Relaxed crystal structures

Ni3GaSi2 (P6/mmm), relaxed in r2SCAN:
{"group": "P6/mmm", "cell": {"a": 4.887, "c": 3.748}, "sites": [["Ni", "3f", 0.5, 0, 0], ["Ga", "1a", 0, 0, 0], ["Si", "2d", "1/3", "2/3", 0.5]]}

Ni3ZnAs2 (P6/mmm), relaxed in r2SCAN:
{"group": "P6/mmm", "cell": {"a": 5.095, "c": 3.767}, "sites": [["Ni", "3f", 0.5, 0, 0], ["Zn", "1a", 0, 0, 0], ["As", "2d", "1/3", "2/3", 0.5]]}

Ni4Si3B (Pm), relaxed in r2SCAN:
{"group": "Pm", "cell": {"a": 5.119, "b": 3.009, "c": 5.702, "beta": 89.52}, "sites": [["Ni", "1a", 0.013, 0, 0.204], ["Ni", "1a", 0.5003, 0, 0.3357], ["Ni", "1b", 0.0151, 0.5, 0.8088], ["Ni", "1b", 0.484, 0.5, 0.6965], ["B", "1a", 0.1871, 0, 0.5773], ["Si", "1a", 0.6923, 0, 0.9362], ["Si", "1b", 0.8394, 0.5, 0.4528], ["Si", "1b", 0.3284, 0.5, 0.0835]]}

Ni3AlSi2 (P6/mmm), relaxed in r2SCAN:
{"group": "P6/mmm", "cell": {"a": 4.874, "c": 3.742}, "sites": [["Ni", "3f", 0.5, 0, 0], ["Al", "1a", 0, 0, 0], ["Si", "2d", "1/3", "2/3", 0.5]]}

Ni4AlSi3 (P-6m2), relaxed in r2SCAN:
{"group": "P-6m2", "cell": {"a": 3.815, "c": 7.456}, "sites": [["Ni", "2h", "1/3", "2/3", 0.3397], ["Ni", "2i", "2/3", "1/3", 0.1706], ["Al", "1c", "1/3", "2/3", 0], ["Si", "1f", "2/3", "1/3", 0.5], ["Si", "2g", 0, 0, 0.2364]]}
